Relaxed structures from a DFT study of interstitial Fe at the perfect 60° dislocation in Si (Fd-3m)

They can include metastable forms and reference structures, such as a clean host or a free molecule. Learned potentials proposed many of the starting structures, and made any amorphous part.

The defect in the dipole's cell (FeSi576, net moment 2 μB), relaxed in r2SCAN:
577
Lattice="18.2425 -18.9558 -1.0481 21.6862 18.9558 0.6063 0 0 15.3992" pbc="T T T"
Si 23.824 -0.399 -0.178
Si 25.963 0.448 -0.187
Si 17.628 -2.762 -0.06
Si 19.821 -16.202 0.006
Si 22.107 -15.403 0.021
Si 15.479 -3.598 0.008
Si 22.108 -3.559 -0.032
Si 24.316 -2.737 -0.012
Si 15.473 -15.434 0.06
Si 15.637 -13.083 0.134
Si 22.274 -13.034 0.07
Si 17.843 -12.251 0.088
Si 24.548 -12.27 0.112
Si 17.89 -9.891 0.106
Si 24.595 -9.875 0.109
Si 20.101 -9.086 0.082
Si 13.5 -6.834 0.145
Si 20.05 -6.722 0.051
Si 26.844 -6.647 0.123
Si 15.641 -5.952 0.087
Si 22.262 -5.925 0.05
Si 29.097 -3.3 0.141
Si 11.3 -3.179 0.143
Si 13.538 -9.153 0.173
Si 26.851 -9.074 0.168
Si 29.097 -5.755 0.187
Si 11.338 -9.883 0.342
Si 31.538 -2.631 0.348
Si 10.893 -0.931 0.332
Si 32.23 -0.321 0.447
Si 9.127 -6.141 0.483
Si 38.793 -0.426 0.508
Si 34.504 0.396 0.516
Si 6.913 -6.782 0.605
Si 9.144 -3.856 0.588
Si 34.937 2.733 0.719
Si 4.99 -2.747 0.755
Si 30.794 3.837 0.881
Si 33.017 6.767 0.883
Si 5.435 -0.411 0.968
Si 7.71 0.309 1.038
Si 1.144 0.411 0.971
Si 30.803 6.119 1.001
Si 8.4 2.619 1.133
Si 28.596 9.868 1.139
Si 29.048 0.908 1.182
Si 28.639 3.165 1.315
Si 10.843 3.289 1.343
Si 10.842 5.743 1.297
Si 13.087 9.06 1.315
Si 26.396 9.142 1.309
Si 24.302 13.068 1.348
Si 17.677 5.911 1.434
Si 24.29 5.934 1.398
Si 13.094 6.634 1.361
Si 19.888 6.708 1.433
Si 26.428 6.824 1.352
Si 19.837 9.071 1.401
Si 15.344 9.861 1.374
Si 22.049 9.876 1.376
Si 22.097 12.236 1.395
Si 15.39 12.256 1.37
Si 17.665 13.019 1.412
Si 24.457 15.419 1.417
Si 15.623 2.724 1.497
Si 22.31 2.748 1.543
Si 17.831 3.545 1.516
Si 24.461 3.582 1.47
Si 17.831 15.388 1.46
Si 20.117 16.186 1.473
Si 13.976 -0.459 1.676
Si 20.539 -0.414 1.729
Si 16.115 0.387 1.665
Si 22.715 0.406 1.738
Si 27.178 -0.294 1.765
Si 18.754 -15.4 1.942
Si 18.757 -3.569 1.881
Si 25.545 -3.497 1.945
Si 14.377 -2.809 1.927
Si 20.941 -2.761 1.871
Si 16.517 -16.239 1.963
Si 18.93 -13.04 2.001
Si 21.168 -12.238 1.996
Si 21.22 -9.871 2.006
Si 16.795 -9.099 2.036
Si 23.458 -9.081 2.023
Si 16.739 -6.745 2.012
Si 23.421 -6.7 1.987
Si 18.923 -5.929 1.968
Si 25.655 -5.883 2.024
Si 12.365 -3.908 2.047
Si 27.785 -2.607 2.003
Si 14.575 -12.263 2.066
Si 14.611 -9.926 2.094
Si 27.975 -9.921 2.112
Si 30.229 -6.619 2.136
Si 12.436 -6.19 2.123
Si 32.519 -5.881 2.243
Si 10.236 -9.163 2.305
Si 32.639 -3.494 2.279
Si 34.987 -2.763 2.346
Si 31.175 0.711 2.275
Si 10.23 -6.863 2.367
Si 35.503 -0.433 2.435
Si 8.125 -2.951 2.548
Si 37.771 0.379 2.453
Si 5.864 -5.962 2.553
Si 5.938 -3.636 2.649
Si 33.954 3.614 2.666
Si 10.847 -0.899 2.777
Si 31.75 2.939 2.752
Si 34.055 5.944 2.775
Si 2.188 -0.399 2.897
Si 4.478 0.404 2.936
Si 8.569 -0.67 2.959
Si 4.952 2.742 2.994
Si 29.718 6.827 2.977
Si 29.698 9.13 3.034
Si 7.299 3.464 3.06
Si 7.42 5.856 3.094
Si 27.553 6.047 3.244
Si 9.709 6.598 3.198
Si 11.963 9.902 3.222
Si 25.306 9.939 3.228
Si 12.15 2.623 3.324
Si 14.286 5.876 3.307
Si 16.521 6.69 3.346
Si 23.188 6.727 3.322
Si 16.483 9.07 3.309
Si 23.136 9.082 3.296
Si 18.722 9.858 3.326
Si 18.773 12.227 3.334
Si 25.343 12.264 3.261
Si 21.014 13.028 3.33
Si 25.559 2.797 3.414
Si 14.397 3.493 3.386
Si 21.176 3.558 3.448
Si 27.647 3.722 3.353
Si 21.005 5.916 3.365
Si 21.189 15.389 3.388
Si 23.433 16.219 3.371
Si 12.691 0.304 3.504
Si 18.993 2.747 3.463
Si 17.223 -0.424 3.632
Si 19.386 0.4 3.625
Si 23.922 -0.391 3.687
Si 26.087 0.488 3.69
Si 22.11 -3.554 3.817
Si 17.636 -2.768 3.797
Si 24.325 -2.739 3.84
Si 19.819 -16.198 3.857
Si 15.467 -15.433 3.897
Si 22.103 -15.395 3.87
Si 22.272 -13.029 3.919
Si 17.841 -12.252 3.934
Si 20.101 -9.085 3.929
Si 20.051 -6.72 3.897
Si 15.641 -5.957 3.942
Si 22.264 -5.922 3.898
Si 15.49 -3.603 3.853
Si 11.222 -3 3.857
Si 15.631 -13.078 3.97
Si 24.546 -12.267 3.959
Si 17.889 -9.892 3.954
Si 24.593 -9.874 3.957
Si 26.849 -9.075 4.017
Si 13.513 -6.873 4.049
Si 26.84 -6.65 3.972
Si 29.09 -5.762 4.032
Si 29.081 -3.312 3.983
Si 13.544 -9.183 4.053
Si 11.338 -9.905 4.196
Si 31.506 -2.642 4.187
Si 32.067 -0.308 4.208
Si 9.137 -6.097 4.319
Si 34.408 0.407 4.324
Si 6.923 -6.757 4.445
Si 9.136 -3.798 4.412
Si 38.806 -0.432 4.365
Si 5.015 -2.748 4.622
Si 34.926 2.733 4.555
Si 33.016 6.742 4.738
Si 1.133 0.417 4.817
Si 30.801 3.786 4.759
Si 5.535 -0.423 4.859
Si 30.802 6.084 4.864
Si 7.88 0.288 4.976
Si 8.433 2.625 4.994
Si 28.601 9.89 4.983
Si 26.422 6.86 5.127
Si 26.395 9.17 5.127
Si 10.858 3.297 5.201
Si 10.848 5.747 5.152
Si 24.296 5.942 5.241
Si 13.099 6.636 5.212
Si 13.089 9.061 5.167
Si 15.345 9.859 5.226
Si 22.048 9.878 5.228
Si 22.097 12.238 5.247
Si 15.393 12.251 5.223
Si 24.307 13.065 5.211
Si 15.613 2.724 5.345
Si 28.717 2.982 5.31
Si 24.45 3.587 5.327
Si 17.672 5.907 5.286
Si 19.885 6.705 5.286
Si 19.836 9.071 5.253
Si 17.667 13.014 5.263
Si 17.835 15.38 5.311
Si 24.473 15.419 5.282
Si 20.117 16.183 5.322
Si 22.303 2.753 5.385
Si 17.828 3.539 5.368
Si 13.845 -0.504 5.499
Si 16.011 0.376 5.5
Si 20.55 -0.414 5.56
Si 22.713 0.41 5.554
Si 18.762 -3.572 5.735
Si 20.945 -2.761 5.721
Si 27.245 -0.32 5.681
Si 16.505 -16.234 5.808
Si 18.749 -15.403 5.793
Si 21.165 -12.242 5.847
Si 23.417 -6.705 5.837
Si 18.931 -5.93 5.819
Si 12.293 -3.739 5.81
Si 25.541 -3.508 5.798
Si 14.38 -2.812 5.765
Si 18.925 -13.043 5.85
Si 14.595 -12.277 5.921
Si 21.217 -9.873 5.856
Si 16.802 -9.096 5.887
Si 23.456 -9.085 5.874
Si 16.747 -6.742 5.863
Si 12.388 -6.064 5.939
Si 25.652 -5.891 5.877
Si 27.788 -2.638 5.86
Si 14.63 -9.951 5.954
Si 27.975 -9.917 5.962
Si 30.229 -6.613 5.985
Si 10.241 -9.145 6.144
Si 32.519 -5.872 6.089
Si 32.639 -3.482 6.121
Si 10.222 -6.842 6.206
Si 34.986 -2.758 6.187
Si 35.462 -0.421 6.246
Si 31.37 0.649 6.219
Si 37.75 0.383 6.284
Si 5.883 -5.96 6.409
Si 8.187 -2.951 6.421
Si 29.092 0.883 6.398
Si 5.983 -3.629 6.513
Si 34.004 3.622 6.528
Si 31.82 2.931 6.613
Si 34.075 5.948 6.63
Si 2.169 -0.395 6.728
Si 4.438 0.417 6.747
Si 4.95 2.748 6.835
Si 29.712 6.849 6.819
Si 8.77 -0.727 6.917
Si 7.299 3.479 6.901
Si 7.419 5.866 6.939
Si 29.702 9.149 6.876
Si 27.507 6.172 7.046
Si 9.709 6.605 7.047
Si 27.573 3.891 7.119
Si 23.142 9.085 7.146
Si 11.964 9.907 7.071
Si 25.326 9.912 7.085
Si 25.362 12.249 7.115
Si 12.153 2.592 7.182
Si 14.394 3.483 7.239
Si 14.283 5.868 7.16
Si 21.013 5.914 7.215
Si 16.518 6.686 7.198
Si 23.195 6.732 7.168
Si 16.48 9.066 7.16
Si 18.718 9.855 7.177
Si 18.77 12.223 7.186
Si 21.009 13.024 7.181
Si 21.182 15.385 7.237
Si 23.418 16.223 7.215
Si 18.999 2.747 7.314
Si 25.56 2.795 7.254
Si 21.183 3.553 7.303
Si 17.222 -0.42 7.448
Si 12.754 0.278 7.427
Si 23.823 -0.401 7.52
Si 19.398 0.399 7.457
Si 25.961 0.445 7.509
Si 17.628 -2.762 7.64
Si 19.821 -16.201 7.707
Si 22.107 -15.402 7.721
Si 22.261 -5.925 7.75
Si 15.479 -3.598 7.707
Si 22.107 -3.56 7.668
Si 24.315 -2.738 7.687
Si 15.48 -15.434 7.762
Si 15.638 -13.083 7.831
Si 22.274 -13.034 7.77
Si 17.843 -12.251 7.786
Si 24.548 -12.271 7.812
Si 17.891 -9.891 7.805
Si 24.595 -9.876 7.809
Si 20.102 -9.086 7.781
Si 13.501 -6.833 7.845
Si 20.05 -6.723 7.751
Si 26.844 -6.648 7.823
Si 15.642 -5.951 7.787
Si 29.096 -3.303 7.841
Si 11.3 -3.18 7.843
Si 13.541 -9.151 7.873
Si 26.851 -9.074 7.868
Si 29.096 -5.757 7.887
Si 11.341 -9.881 8.04
Si 31.537 -2.636 8.046
Si 10.893 -0.932 8.031
Si 32.226 -0.327 8.142
Si 9.129 -6.143 8.182
Si 38.794 -0.426 8.21
Si 34.501 0.395 8.213
Si 6.914 -6.786 8.305
Si 9.144 -3.857 8.287
Si 34.946 2.731 8.424
Si 4.99 -2.747 8.455
Si 30.805 3.838 8.564
Si 33.026 6.769 8.578
Si 5.435 -0.412 8.668
Si 7.71 0.309 8.738
Si 1.145 0.411 8.672
Si 30.815 6.118 8.699
Si 29.043 0.923 8.842
Si 8.4 2.619 8.833
Si 28.602 9.863 8.842
Si 28.651 3.176 9.02
Si 10.843 3.289 9.043
Si 10.842 5.743 8.997
Si 26.413 6.827 9.002
Si 13.087 9.06 9.015
Si 26.399 9.145 9.009
Si 17.679 5.911 9.135
Si 24.281 5.933 9.097
Si 13.095 6.634 9.061
Si 19.891 6.708 9.135
Si 19.838 9.071 9.102
Si 15.344 9.861 9.074
Si 22.049 9.876 9.078
Si 22.097 12.236 9.095
Si 15.39 12.255 9.071
Si 17.665 13.019 9.112
Si 24.303 13.065 9.051
Si 24.458 15.417 9.118
Si 15.624 2.724 9.196
Si 22.314 2.747 9.244
Si 17.832 3.545 9.216
Si 24.463 3.584 9.177
Si 17.831 15.387 9.16
Si 20.117 16.187 9.174
Si 13.977 -0.459 9.376
Si 20.541 -0.413 9.429
Si 16.115 0.387 9.365
Si 22.718 0.405 9.439
Si 27.186 -0.286 9.458
Si 18.755 -15.4 9.644
Si 18.758 -3.568 9.581
Si 25.546 -3.495 9.645
Si 14.377 -2.809 9.627
Si 20.942 -2.761 9.571
Si 16.518 -16.239 9.666
Si 18.929 -13.039 9.701
Si 21.168 -12.238 9.696
Si 21.22 -9.87 9.706
Si 16.796 -9.098 9.736
Si 23.458 -9.08 9.723
Si 16.739 -6.745 9.712
Si 23.422 -6.699 9.686
Si 18.923 -5.929 9.668
Si 25.656 -5.881 9.724
Si 12.365 -3.908 9.747
Si 27.787 -2.602 9.701
Si 14.579 -12.263 9.764
Si 14.612 -9.926 9.794
Si 27.975 -9.921 9.812
Si 30.229 -6.619 9.836
Si 12.436 -6.191 9.822
Si 32.519 -5.881 9.944
Si 10.236 -9.165 10.003
Si 32.638 -3.494 9.98
Si 34.986 -2.762 10.045
Si 31.163 0.713 9.958
Si 10.23 -6.864 10.066
Si 35.498 -0.431 10.134
Si 8.126 -2.952 10.247
Si 37.768 0.379 10.153
Si 5.865 -5.963 10.251
Si 5.939 -3.637 10.348
Si 31.746 2.939 10.435
Si 33.952 3.612 10.365
Si 10.847 -0.899 10.477
Si 34.06 5.941 10.47
Si 2.189 -0.399 10.597
Si 4.478 0.405 10.636
Si 8.569 -0.67 10.659
Si 4.952 2.742 10.694
Si 29.723 6.818 10.671
Si 29.699 9.122 10.74
Si 7.299 3.464 10.76
Si 7.42 5.856 10.793
Si 27.526 6.071 10.894
Si 9.709 6.598 10.898
Si 11.963 9.902 10.921
Si 25.312 9.93 10.934
Si 12.151 2.623 11.023
Si 14.287 5.876 11.007
Si 16.522 6.69 11.046
Si 23.194 6.727 11.029
Si 16.483 9.07 11.009
Si 23.138 9.081 10.997
Si 18.722 9.858 11.026
Si 18.773 12.227 11.034
Si 25.346 12.258 10.961
Si 21.014 13.028 11.03
Si 25.569 2.807 11.12
Si 14.397 3.493 11.085
Si 21.176 3.557 11.148
Si 27.674 3.7 11.063
Si 21.009 5.916 11.068
Si 21.189 15.388 11.088
Si 23.433 16.219 11.071
Si 12.691 0.304 11.204
Si 18.994 2.747 11.162
Si 17.224 -0.424 11.332
Si 19.387 0.4 11.325
Si 23.932 -0.388 11.387
Si 26.097 0.499 11.386
Si 22.112 -3.553 11.516
Si 17.637 -2.767 11.497
Si 24.327 -2.737 11.54
Si 19.82 -16.198 11.558
Si 15.462 -15.433 11.598
Si 22.103 -15.395 11.57
Si 22.272 -13.029 11.619
Si 17.84 -12.252 11.634
Si 20.102 -9.085 11.629
Si 20.052 -6.72 11.597
Si 15.642 -5.957 11.642
Si 22.265 -5.921 11.598
Si 15.49 -3.602 11.552
Si 11.222 -2.999 11.557
Si 15.63 -13.079 11.67
Si 24.546 -12.266 11.659
Si 17.889 -9.891 11.654
Si 24.594 -9.874 11.657
Si 26.849 -9.074 11.716
Si 13.514 -6.872 11.749
Si 26.84 -6.649 11.671
Si 29.09 -5.76 11.732
Si 29.081 -3.309 11.681
Si 13.546 -9.182 11.752
Si 11.337 -9.896 11.899
Si 31.504 -2.638 11.886
Si 32.053 -0.3 11.901
Si 9.139 -6.097 12.019
Si 34.399 0.409 12.022
Si 6.924 -6.753 12.144
Si 9.137 -3.798 12.111
Si 38.804 -0.432 12.064
Si 5.016 -2.748 12.321
Si 34.918 2.733 12.256
Si 30.787 3.782 12.424
Si 33.048 6.751 12.444
Si 1.132 0.417 12.516
Si 5.536 -0.423 12.558
Si 30.846 6.099 12.563
Si 7.88 0.288 12.676
Si 8.433 2.625 12.694
Si 28.603 9.896 12.679
Fe 28.642 5.293 12.777
Si 26.429 6.852 12.831
Si 26.406 9.162 12.833
Si 10.858 3.297 12.901
Si 10.848 5.747 12.851
Si 24.304 5.934 12.947
Si 13.098 6.636 12.912
Si 13.089 9.061 12.866
Si 15.345 9.86 12.926
Si 22.049 9.877 12.928
Si 22.098 12.237 12.947
Si 15.392 12.252 12.923
Si 24.308 13.063 12.91
Si 15.613 2.724 13.044
Si 28.713 2.903 12.987
Si 24.445 3.585 13.024
Si 17.674 5.907 12.986
Si 19.886 6.705 12.987
Si 19.837 9.07 12.953
Si 17.666 13.015 12.962
Si 17.834 15.381 13.01
Si 24.473 15.418 12.98
Si 20.117 16.183 13.022
Si 22.3 2.751 13.085
Si 17.828 3.539 13.067
Si 13.845 -0.504 13.198
Si 16.011 0.375 13.199
Si 20.553 -0.415 13.26
Si 22.716 0.409 13.253
Si 18.763 -3.572 13.434
Si 20.945 -2.762 13.42
Si 27.251 -0.31 13.384
Si 16.502 -16.234 13.508
Si 18.747 -15.403 13.492
Si 21.165 -12.241 13.547
Si 23.418 -6.703 13.537
Si 18.931 -5.93 13.519
Si 12.293 -3.739 13.51
Si 25.544 -3.504 13.498
Si 14.38 -2.812 13.464
Si 18.924 -13.043 13.551
Si 14.597 -12.277 13.623
Si 21.217 -9.872 13.556
Si 16.801 -9.097 13.587
Si 23.456 -9.084 13.573
Si 16.747 -6.742 13.563
Si 12.387 -6.065 13.639
Si 25.653 -5.888 13.577
Si 27.791 -2.631 13.559
Si 14.629 -9.951 13.655
Si 27.975 -9.916 13.661
Si 30.229 -6.612 13.685
Si 10.234 -9.146 13.847
Si 32.518 -5.869 13.788
Si 32.638 -3.477 13.82
Si 10.221 -6.843 13.907
Si 34.985 -2.757 13.887
Si 35.458 -0.419 13.944
Si 31.375 0.656 13.922
Si 37.747 0.383 13.983
Si 5.882 -5.958 14.108
Si 8.187 -2.951 14.12
Si 5.983 -3.628 14.212
Si 29.105 0.856 14.16
Si 33.982 3.62 14.224
Si 31.787 2.946 14.308
Si 34.078 5.944 14.343
Si 2.168 -0.395 14.427
Si 4.438 0.416 14.446
Si 4.951 2.748 14.535
Si 29.71 6.858 14.524
Si 8.77 -0.727 14.616
Si 7.299 3.479 14.6
Si 7.419 5.866 14.638
Si 29.692 9.153 14.57
Si 9.709 6.605 14.746
Si 27.567 3.889 14.812
Si 27.494 6.182 14.783
Si 23.144 9.083 14.845
Si 11.963 9.908 14.771
Si 25.328 9.91 14.784
Si 25.363 12.247 14.814
Si 12.153 2.592 14.882
Si 25.558 2.797 14.945
Si 14.394 3.483 14.939
Si 14.283 5.868 14.859
Si 21.015 5.914 14.915
Si 16.517 6.686 14.897
Si 23.2 6.729 14.87
Si 16.48 9.066 14.859
Si 18.718 9.856 14.876
Si 18.77 12.223 14.885
Si 21.009 13.025 14.88
Si 21.182 15.385 14.936
Si 23.418 16.224 14.913
Si 18.997 2.746 15.013
Si 21.181 3.554 15.001
Si 17.222 -0.42 15.147
Si 12.754 0.278 15.127
Si 19.398 0.399 15.155
